Relaxed structures: P6/mmm YGa2(0001) on Fm-3m Cu(100)

5 cells of YGa2(0001) on 12 of Cu(100), with [1-100] along [001]; the film is strained by +2.9% and −1.0% in the plane and −0.9% along its normal. The learned potential PET-MAD placed the film on the substrate, for up to three pairs of terminations. DFT then relaxed up to 6 Å on each side of the interface, with the rest of the substrate held and the rest of the film rigid, and the same atoms of each slab alone.

The interface (84 Cu, 30 Ga and 15 Y atoms), relaxed in r2SCAN+rVV10:
129
Lattice="5.0479 5.0479 0 -10.0957 5.0479 0 0 0 35.84" pbc="T T F"
Cu -2.524 2.523 6.664
Cu 0 2.523 6.664
Cu 2.524 2.523 6.664
Cu -7.572 5.047 6.664
Cu -5.048 5.047 6.664
Cu -2.524 5.047 6.664
Cu 0 5.047 6.664
Cu 2.524 5.047 6.664
Cu 5.048 5.047 6.664
Cu -5.048 7.57 6.664
Cu -2.524 7.57 6.664
Cu 0 7.57 6.664
Cu -1.263 1.261 8.382
Cu 1.261 1.261 8.382
Cu -6.311 3.784 8.382
Cu -3.787 3.785 8.382
Cu -1.263 3.784 8.382
Cu 1.261 3.784 8.382
Cu 3.785 3.785 8.382
Cu -6.311 6.308 8.382
Cu -3.787 6.308 8.382
Cu -1.263 6.308 8.382
Cu 1.261 6.308 8.382
Cu -3.787 8.832 8.382
Cu 0.001 0.001 10.16
Cu -5.047 2.525 10.16
Cu -2.523 2.525 10.16
Cu 0.001 2.525 10.16
Cu 2.525 2.525 10.16
Cu -7.571 5.049 10.16
Cu -5.047 5.049 10.16
Cu -2.523 5.049 10.16
Cu 0.001 5.049 10.16
Cu 2.525 5.049 10.16
Cu -5.047 7.573 10.16
Cu -2.523 7.573 10.16
Cu -1.262 1.262 11.914
Cu 1.262 1.262 11.914
Cu -6.31 3.786 11.914
Cu -3.786 3.786 11.914
Cu -1.262 3.786 11.914
Cu 1.262 3.786 11.914
Cu 3.786 3.786 11.914
Cu -6.31 6.31 11.914
Cu -3.786 6.31 11.914
Cu -1.262 6.31 11.914
Cu 1.262 6.31 11.914
Cu -3.786 8.834 11.914
Cu -0.01 0.009 13.688
Cu -5.038 2.537 13.675
Cu -2.526 2.526 13.682
Cu -0.007 2.513 13.68
Cu -7.57 5.05 13.687
Cu -5.041 5.041 13.687
Cu -2.537 5.036 13.675
Cu 0.004 5.043 13.69
Cu 2.534 5.055 13.681
Cu -7.559 7.56 13.689
Cu -5.051 7.57 13.688
Cu -2.536 7.583 13.691
Cu -1.301 3.756 15.448
Cu 1.281 3.762 15.396
Cu -1.271 6.319 15.377
Cu 1.288 6.35 15.448
Cu -3.809 8.858 15.432
Cu -1.269 1.268 15.484
Cu 1.247 1.256 15.481
Cu -6.275 3.8 15.468
Cu -3.784 3.783 15.506
Cu 3.789 3.801 15.482
Cu -6.297 6.294 15.454
Cu -3.8 6.274 15.467
Cu 0.002 5.043 17.062
Cu -2.524 7.569 17.145
Cu -0.009 2.557 17.178
Cu -7.56 5.039 17.155
Cu -2.471 5.078 17.201
Cu 2.485 5.056 17.177
Cu -0.029 7.519 17.206
Cu -5.041 7.559 17.154
Cu 2.516 2.532 17.258
Cu -0.025 0.017 17.398
Cu -2.554 2.552 17.489
Cu -4.996 4.999 17.473
Ga -7.082 3.758 19.245
Ga -0.795 4.056 19.162
Ga 0.974 5.825 19.165
Ga -3.776 7.055 19.245
Ga -7.843 6.105 19.347
Ga -6.122 7.816 19.349
Ga -0.075 1.729 19.471
Ga -4.771 3.08 19.548
Ga -3.105 4.741 19.531
Ga 3.296 5.093 19.479
Y 1.605 3.416 21.221
Y -1.415 6.436 21.22
Y -4.433 9.46 21.238
Y -2.42 2.397 21.285
Y -5.467 5.441 21.259
Ga -0.059 1.743 23.305
Ga -4.795 3.062 23.273
Ga -7.132 3.76 23.308
Ga -0.749 4.079 23.282
Ga -3.085 4.772 23.306
Ga 3.282 5.083 23.276
Ga 0.947 5.774 23.315
Ga -7.818 6.093 23.275
Ga -3.782 7.109 23.279
Ga -6.115 7.795 23.306
Y -2.426 2.404 25.295
Y 1.613 3.413 25.295
Y -5.454 5.432 25.295
Y -1.416 6.442 25.295
Y -4.445 9.47 25.295
Ga -0.063 1.739 27.34
Ga -4.792 3.07 27.334
Ga -7.13 3.758 27.34
Ga -0.753 4.079 27.334
Ga -3.091 4.768 27.34
Ga 3.285 5.089 27.334
Ga 0.947 5.777 27.34
Ga -7.821 6.098 27.334
Ga -3.782 7.108 27.334
Ga -6.12 7.797 27.34
Y -2.432 2.405 29.205
Y 1.606 3.414 29.205
Y -5.461 5.434 29.205
Y -1.423 6.443 29.205
Y -4.452 9.472 29.205

The strained slab of P6/mmm YGa2(0001) alone (30 Ga and 15 Y atoms), relaxed in r2SCAN+rVV10:
45
Lattice="5.0479 5.0479 0 -10.0957 5.0479 0 0 0 23.04" pbc="T T F"
Ga -0.065 1.74 6.746
Ga -7.132 3.759 6.745
Ga -3.093 4.768 6.746
Ga 0.945 5.778 6.745
Ga -6.122 7.797 6.745
Ga -4.783 3.073 6.762
Ga -0.745 4.083 6.762
Ga 3.293 5.092 6.762
Ga -7.812 6.102 6.761
Ga -3.774 7.111 6.762
Y -2.424 2.406 8.467
Y 1.614 3.415 8.467
Y -5.453 5.434 8.467
Y -1.415 6.444 8.467
Y -4.444 9.473 8.467
Ga -0.059 1.743 10.525
Ga -4.789 3.069 10.534
Ga -7.127 3.763 10.525
Ga -0.75 4.079 10.533
Ga -3.088 4.772 10.524
Ga 3.288 5.088 10.534
Ga 0.95 5.782 10.525
Ga -7.817 6.098 10.533
Ga -3.779 7.107 10.533
Ga -6.117 7.801 10.525
Y -2.424 2.406 12.462
Y 1.615 3.416 12.462
Y -5.452 5.435 12.462
Y -1.414 6.444 12.462
Y -4.443 9.473 12.462
Ga -0.061 1.742 14.506
Ga -4.79 3.072 14.501
Ga -7.128 3.761 14.506
Ga -0.752 4.082 14.501
Ga -3.089 4.771 14.506
Ga 3.287 5.091 14.501
Ga 0.949 5.78 14.506
Ga -7.818 6.101 14.501
Ga -3.78 7.111 14.501
Ga -6.118 7.799 14.506
Y -2.43 2.407 16.372
Y 1.608 3.417 16.372
Y -5.459 5.436 16.372
Y -1.421 6.446 16.372
Y -4.449 9.474 16.372

The interface (84 Cu, 30 Ga and 15 Y atoms), relaxed in r2SCAN+rVV10:
129
Lattice="5.0479 5.0479 0 -10.0957 5.0479 0 0 0 35.84" pbc="T T F"
Cu -2.524 2.523 6.565
Cu 0 2.523 6.565
Cu 2.524 2.523 6.565
Cu -7.572 5.047 6.565
Cu -5.048 5.047 6.565
Cu -2.524 5.047 6.565
Cu 0 5.047 6.565
Cu 2.524 5.047 6.565
Cu 5.048 5.047 6.565
Cu -5.048 7.57 6.565
Cu -2.524 7.57 6.565
Cu 0 7.57 6.565
Cu -1.263 1.261 8.283
Cu 1.261 1.261 8.283
Cu -6.311 3.784 8.283
Cu -3.787 3.785 8.283
Cu -1.263 3.784 8.283
Cu 1.261 3.784 8.283
Cu 3.785 3.785 8.283
Cu -6.311 6.308 8.283
Cu -3.787 6.308 8.283
Cu -1.263 6.308 8.283
Cu 1.261 6.308 8.283
Cu -3.787 8.832 8.283
Cu 0.001 0.001 10.06
Cu -5.047 2.525 10.06
Cu -2.523 2.525 10.06
Cu 0.001 2.525 10.06
Cu 2.525 2.525 10.06
Cu -7.571 5.049 10.06
Cu -5.047 5.049 10.06
Cu -2.523 5.049 10.06
Cu 0.001 5.049 10.06
Cu 2.525 5.049 10.06
Cu -5.047 7.573 10.06
Cu -2.523 7.573 10.06
Cu -1.262 1.262 11.814
Cu 1.262 1.262 11.814
Cu -6.31 3.786 11.814
Cu -3.786 3.786 11.814
Cu -1.262 3.786 11.814
Cu 1.262 3.786 11.814
Cu 3.786 3.786 11.814
Cu -6.31 6.31 11.814
Cu -3.786 6.31 11.814
Cu -1.262 6.31 11.814
Cu 1.262 6.31 11.814
Cu -3.786 8.834 11.814
Cu -5.046 2.526 13.592
Cu -2.526 2.526 13.599
Cu -0.017 2.508 13.594
Cu 2.524 2.524 13.592
Cu -7.587 5.033 13.593
Cu -5.049 5.05 13.594
Cu -2.525 5.046 13.593
Cu 0.002 5.046 13.593
Cu 5.048 5.047 13.601
Cu 2.541 5.065 13.594
Cu -5.031 7.586 13.594
Cu -2.521 7.569 13.598
Cu 1.265 3.784 15.283
Cu -6.312 6.313 15.29
Cu -1.252 6.3 15.345
Cu 1.215 1.215 15.366
Cu -1.269 1.268 15.446
Cu -6.33 3.766 15.369
Cu -3.796 3.797 15.36
Cu -1.288 3.759 15.369
Cu -3.765 6.329 15.37
Cu 1.29 6.337 15.369
Cu -3.777 8.823 15.436
Cu -6.263 8.878 15.368
Cu 2.519 2.525 16.896
Cu 0.037 5.014 16.965
Cu -5.087 5.087 16.991
Cu -2.471 7.518 17.148
Cu -2.576 2.575 17.178
Cu 0.049 2.558 17.197
Cu -2.514 5.05 17.199
Cu 2.492 4.998 17.2
Cu -7.542 5.094 17.195
Cu -5.096 7.542 17.203
Cu -0.003 7.568 17.192
Cu -5.04 10.088 17.262
Y -1.441 1.452 19.483
Y -4.439 4.46 19.492
Y -0.503 5.565 19.495
Y -7.508 7.541 19.505
Y -3.521 8.576 19.484
Ga 0.213 3.156 21.42
Ga -6.852 5.173 21.42
Ga -3.823 2.145 21.466
Ga -2.123 3.845 21.532
Ga 1.909 4.857 21.48
Ga -9.191 5.868 21.545
Ga -2.817 6.186 21.464
Ga -5.154 6.873 21.488
Ga -1.118 7.889 21.52
Ga -5.844 9.215 21.493
Y -1.46 1.485 23.561
Y -4.488 4.514 23.556
Y -0.45 5.522 23.555
Y -7.517 7.542 23.553
Y -3.479 8.55 23.56
Ga -3.825 2.149 25.539
Ga 0.213 3.158 25.539
Ga -2.124 3.848 25.545
Ga 1.914 4.857 25.545
Ga -6.854 5.177 25.539
Ga -9.191 5.867 25.545
Ga -2.815 6.187 25.539
Ga -5.153 6.877 25.545
Ga -1.114 7.886 25.545
Ga -5.844 9.216 25.539
Y -1.46 1.483 27.57
Y -4.489 4.512 27.57
Y -0.45 5.522 27.57
Y -7.517 7.541 27.57
Y -3.479 8.55 27.57
Ga -3.828 2.147 29.362
Ga 0.211 3.156 29.362
Ga -2.13 3.845 29.354
Ga 1.909 4.855 29.354
Ga -6.856 5.175 29.362
Ga -9.197 5.864 29.354
Ga -2.818 6.185 29.362
Ga -5.158 6.874 29.354
Ga -1.12 7.884 29.354
Ga -5.847 9.214 29.362

The strained slab of P6/mmm YGa2(0001) alone (30 Ga and 15 Y atoms), relaxed in r2SCAN+rVV10:
45
Lattice="5.0479 5.0479 0 -10.0957 5.0479 0 0 0 23.04" pbc="T T F"
Y -1.452 1.488 6.765
Y -4.48 4.517 6.765
Y -0.442 5.526 6.765
Y -7.509 7.545 6.765
Y -3.471 8.555 6.765
Ga -3.816 2.151 8.539
Ga 0.222 3.16 8.539
Ga -2.116 3.854 8.542
Ga 1.923 4.864 8.542
Ga -6.845 5.179 8.539
Ga -9.182 5.873 8.542
Ga -2.807 6.189 8.539
Ga -5.144 6.883 8.542
Ga -1.106 7.893 8.542
Ga -5.835 9.218 8.539
Y -1.451 1.488 10.616
Y -4.48 4.517 10.616
Y -0.441 5.526 10.616
Y -7.508 7.546 10.616
Y -3.47 8.555 10.616
Ga -3.815 2.153 12.55
Ga 0.223 3.163 12.55
Ga -6.844 5.182 12.55
Ga -2.806 6.192 12.55
Ga -5.835 9.22 12.55
Ga -2.115 3.853 12.556
Ga 1.924 4.862 12.556
Ga -9.182 5.872 12.556
Ga -5.143 6.881 12.556
Ga -1.105 7.891 12.556
Y -1.45 1.488 14.581
Y -4.479 4.517 14.581
Y -0.441 5.526 14.581
Y -7.508 7.545 14.581
Y -3.469 8.555 14.581
Ga -3.818 2.151 16.373
Ga 0.22 3.161 16.373
Ga -2.12 3.85 16.364
Ga 1.918 4.86 16.364
Ga -6.847 5.18 16.373
Ga -9.187 5.869 16.364
Ga -2.808 6.19 16.373
Ga -5.149 6.879 16.364
Ga -1.11 7.888 16.364
Ga -5.837 9.218 16.373
